Relaxed structures from a DFT study of Ir (Fm-3m); under a constant hydrostatic tension of 2 GPa, in tension along [100]

They can include metastable forms, forms that only their symmetry keeps from distorting, and reference structures, such as a clean host or a free molecule. Many lattices were held, and may come from another functional.

The crystal (Ir), relaxed in r2SCAN with its tensile strain held at 1% and its other strains free, under a hydrostatic tension of 2 GPa:
{"group": "I4/mmm", "cell": {"a": 2.715, "c": 3.889}, "sites": [["Ir", "2a", 0, 0, 0]]}

The crystal (Ir), relaxed in r2SCAN with its tensile strain held at 2.5% and its other strains free, under a hydrostatic tension of 2 GPa:
{"group": "I4/mmm", "cell": {"a": 2.705, "c": 3.947}, "sites": [["Ir", "2a", 0, 0, 0]]}

The crystal (Ir), relaxed in r2SCAN with its tensile strain held at 5% and its other strains free, under a hydrostatic tension of 2 GPa:
{"group": "I4/mmm", "cell": {"a": 2.689, "c": 4.043}, "sites": [["Ir", "2a", 0, 0, 0]]}

The crystal (Ir), relaxed in r2SCAN with its tensile strain held at 7.5% and its other strains free, under a hydrostatic tension of 2 GPa:
{"group": "I4/mmm", "cell": {"a": 2.675, "c": 4.139}, "sites": [["Ir", "2a", 0, 0, 0]]}

The crystal (Ir), relaxed in r2SCAN with its tensile strain held at 10% and its other strains free, under a hydrostatic tension of 2 GPa:
{"group": "I4/mmm", "cell": {"a": 2.661, "c": 4.235}, "sites": [["Ir", "2a", 0, 0, 0]]}

The crystal (Ir), relaxed in r2SCAN with its tensile strain held at 12.5% and its other strains free, under a hydrostatic tension of 2 GPa:
{"group": "I4/mmm", "cell": {"a": 2.648, "c": 4.332}, "sites": [["Ir", "2a", 0, 0, 0]]}

The crystal (Ir), relaxed in r2SCAN with its tensile strain held at 15% and its other strains free, under a hydrostatic tension of 2 GPa:
{"group": "I4/mmm", "cell": {"a": 2.634, "c": 4.428}, "sites": [["Ir", "2a", 0, 0, 0]]}

The crystal (Ir), relaxed in r2SCAN with its tensile strain held at 17.5% and its other strains free, under a hydrostatic tension of 2 GPa:
{"group": "I4/mmm", "cell": {"a": 2.62, "c": 4.524}, "sites": [["Ir", "2a", 0, 0, 0]]}

The crystal (Ir), relaxed in r2SCAN with its tensile strain held at 20% and its other strains free, under a hydrostatic tension of 2 GPa:
{"group": "I4/mmm", "cell": {"a": 2.608, "c": 4.62}, "sites": [["Ir", "2a", 0, 0, 0]]}

The crystal (Ir), relaxed in r2SCAN with its tensile strain held at 25% and its other strains free, under a hydrostatic tension of 2 GPa:
{"group": "I4/mmm", "cell": {"a": 2.584, "c": 4.813}, "sites": [["Ir", "2a", 0, 0, 0]]}

The crystal (Ir), relaxed in r2SCAN with its tensile strain held at 27.5% and its other strains free, under a hydrostatic tension of 2 GPa:
{"group": "I4/mmm", "cell": {"a": 2.575, "c": 4.909}, "sites": [["Ir", "2a", 0, 0, 0]]}

The crystal (Ir), relaxed in r2SCAN with its tensile strain held at 30% and its other strains free, under a hydrostatic tension of 2 GPa:
{"group": "I4/mmm", "cell": {"a": 2.566, "c": 5.005}, "sites": [["Ir", "2a", 0, 0, 0]]}

The crystal (Ir), relaxed in r2SCAN with its tensile strain held at 22.5% and its other strains free, under a hydrostatic tension of 2 GPa:
{"group": "I4/mmm", "cell": {"a": 2.596, "c": 4.717}, "sites": [["Ir", "2a", 0, 0, 0]]}

The crystal (Ir), relaxed in PBEsol with its tensile strain held at 1% and its other strains free, under a hydrostatic tension of 2 GPa:
{"group": "I4/mmm", "cell": {"a": 2.705, "c": 3.875}, "sites": [["Ir", "2a", 0, 0, 0]]}

The crystal (Ir), relaxed in PBEsol with its tensile strain held at 2.5% and its other strains free, under a hydrostatic tension of 2 GPa:
{"group": "I4/mmm", "cell": {"a": 2.695, "c": 3.932}, "sites": [["Ir", "2a", 0, 0, 0]]}

The crystal (Ir), relaxed in PBEsol with its tensile strain held at 5% and its other strains free, under a hydrostatic tension of 2 GPa:
{"group": "I4/mmm", "cell": {"a": 2.679, "c": 4.028}, "sites": [["Ir", "2a", 0, 0, 0]]}

The crystal (Ir), relaxed in PBEsol with its tensile strain held at 7.5% and its other strains free, under a hydrostatic tension of 2 GPa:
{"group": "I4/mmm", "cell": {"a": 2.665, "c": 4.124}, "sites": [["Ir", "2a", 0, 0, 0]]}

The crystal (Ir), relaxed in PBEsol with its tensile strain held at 10% and its other strains free, under a hydrostatic tension of 2 GPa:
{"group": "I4/mmm", "cell": {"a": 2.651, "c": 4.22}, "sites": [["Ir", "2a", 0, 0, 0]]}

The crystal (Ir), relaxed in PBEsol with its tensile strain held at 12.5% and its other strains free, under a hydrostatic tension of 2 GPa:
{"group": "I4/mmm", "cell": {"a": 2.637, "c": 4.316}, "sites": [["Ir", "2a", 0, 0, 0]]}

The crystal (Ir), relaxed in PBEsol with its tensile strain held at 15% and its other strains free, under a hydrostatic tension of 2 GPa:
{"group": "I4/mmm", "cell": {"a": 2.623, "c": 4.412}, "sites": [["Ir", "2a", 0, 0, 0]]}

The crystal (Ir), relaxed in PBEsol with its tensile strain held at 17.5% and its other strains free, under a hydrostatic tension of 2 GPa:
{"group": "I4/mmm", "cell": {"a": 2.61, "c": 4.508}, "sites": [["Ir", "2a", 0, 0, 0]]}

The crystal (Ir), relaxed in PBEsol with its tensile strain held at 20% and its other strains free, under a hydrostatic tension of 2 GPa:
{"group": "I4/mmm", "cell": {"a": 2.598, "c": 4.604}, "sites": [["Ir", "2a", 0, 0, 0]]}

The crystal (Ir), relaxed in PBEsol with its tensile strain held at 22.5% and its other strains free, under a hydrostatic tension of 2 GPa:
{"group": "I4/mmm", "cell": {"a": 2.586, "c": 4.7}, "sites": [["Ir", "2a", 0, 0, 0]]}

The crystal (Ir), relaxed in PBEsol with its tensile strain held at 27.5% and its other strains free, under a hydrostatic tension of 2 GPa:
{"group": "I4/mmm", "cell": {"a": 2.565, "c": 4.891}, "sites": [["Ir", "2a", 0, 0, 0]]}

The crystal (Ir), relaxed in PBEsol with its tensile strain held at 30% and its other strains free, under a hydrostatic tension of 2 GPa:
{"group": "I4/mmm", "cell": {"a": 2.557, "c": 4.987}, "sites": [["Ir", "2a", 0, 0, 0]]}

The crystal (Ir), relaxed in PBEsol with its tensile strain held at 32.5% and its other strains free, under a hydrostatic tension of 2 GPa:
{"group": "I4/mmm", "cell": {"a": 2.548, "c": 5.083}, "sites": [["Ir", "2a", 0, 0, 0]]}

The crystal (Ir), relaxed in PBEsol with its tensile strain held at 25% and its other strains free, under a hydrostatic tension of 2 GPa:
{"group": "I4/mmm", "cell": {"a": 2.575, "c": 4.796}, "sites": [["Ir", "2a", 0, 0, 0]]}

The crystal (Ir), relaxed in RPBE with its tensile strain held at 1% and its other strains free, under a hydrostatic tension of 2 GPa:
{"group": "I4/mmm", "cell": {"a": 2.746, "c": 3.932}, "sites": [["Ir", "2a", 0, 0, 0]]}

The crystal (Ir), relaxed in RPBE with its tensile strain held at 2.5% and its other strains free, under a hydrostatic tension of 2 GPa:
{"group": "I4/mmm", "cell": {"a": 2.735, "c": 3.991}, "sites": [["Ir", "2a", 0, 0, 0]]}

The crystal (Ir), relaxed in RPBE with its tensile strain held at 5% and its other strains free, under a hydrostatic tension of 2 GPa:
{"group": "I4/mmm", "cell": {"a": 2.72, "c": 4.088}, "sites": [["Ir", "2a", 0, 0, 0]]}

The crystal (Ir), relaxed in RPBE with its tensile strain held at 7.5% and its other strains free, under a hydrostatic tension of 2 GPa:
{"group": "I4/mmm", "cell": {"a": 2.706, "c": 4.185}, "sites": [["Ir", "2a", 0, 0, 0]]}

The crystal (Ir), relaxed in RPBE with its tensile strain held at 10% and its other strains free, under a hydrostatic tension of 2 GPa:
{"group": "I4/mmm", "cell": {"a": 2.692, "c": 4.283}, "sites": [["Ir", "2a", 0, 0, 0]]}

The crystal (Ir), relaxed in RPBE with its tensile strain held at 12.5% and its other strains free, under a hydrostatic tension of 2 GPa:
{"group": "I4/mmm", "cell": {"a": 2.68, "c": 4.38}, "sites": [["Ir", "2a", 0, 0, 0]]}

The crystal (Ir), relaxed in RPBE with its tensile strain held at 15% and its other strains free, under a hydrostatic tension of 2 GPa:
{"group": "I4/mmm", "cell": {"a": 2.665, "c": 4.477}, "sites": [["Ir", "2a", 0, 0, 0]]}

The crystal (Ir), relaxed in RPBE with its tensile strain held at 17.5% and its other strains free, under a hydrostatic tension of 2 GPa:
{"group": "I4/mmm", "cell": {"a": 2.652, "c": 4.575}, "sites": [["Ir", "2a", 0, 0, 0]]}

The crystal (Ir), relaxed in RPBE with its tensile strain held at 20% and its other strains free, under a hydrostatic tension of 2 GPa:
{"group": "I4/mmm", "cell": {"a": 2.64, "c": 4.672}, "sites": [["Ir", "2a", 0, 0, 0]]}

The crystal (Ir), relaxed in RPBE with its tensile strain held at 25% and its other strains free, under a hydrostatic tension of 2 GPa:
{"group": "I4/mmm", "cell": {"a": 2.617, "c": 4.867}, "sites": [["Ir", "2a", 0, 0, 0]]}

The crystal (Ir), relaxed in RPBE with its tensile strain held at 27.5% and its other strains free, under a hydrostatic tension of 2 GPa:
{"group": "I4/mmm", "cell": {"a": 2.608, "c": 4.964}, "sites": [["Ir", "2a", 0, 0, 0]]}

The crystal (Ir), relaxed in RPBE with its tensile strain held at 30% and its other strains free, under a hydrostatic tension of 2 GPa:
{"group": "I4/mmm", "cell": {"a": 2.599, "c": 5.061}, "sites": [["Ir", "2a", 0, 0, 0]]}

The crystal (Ir), relaxed in RPBE with its tensile strain held at 22.5% and its other strains free, under a hydrostatic tension of 2 GPa:
{"group": "I4/mmm", "cell": {"a": 2.628, "c": 4.769}, "sites": [["Ir", "2a", 0, 0, 0]]}
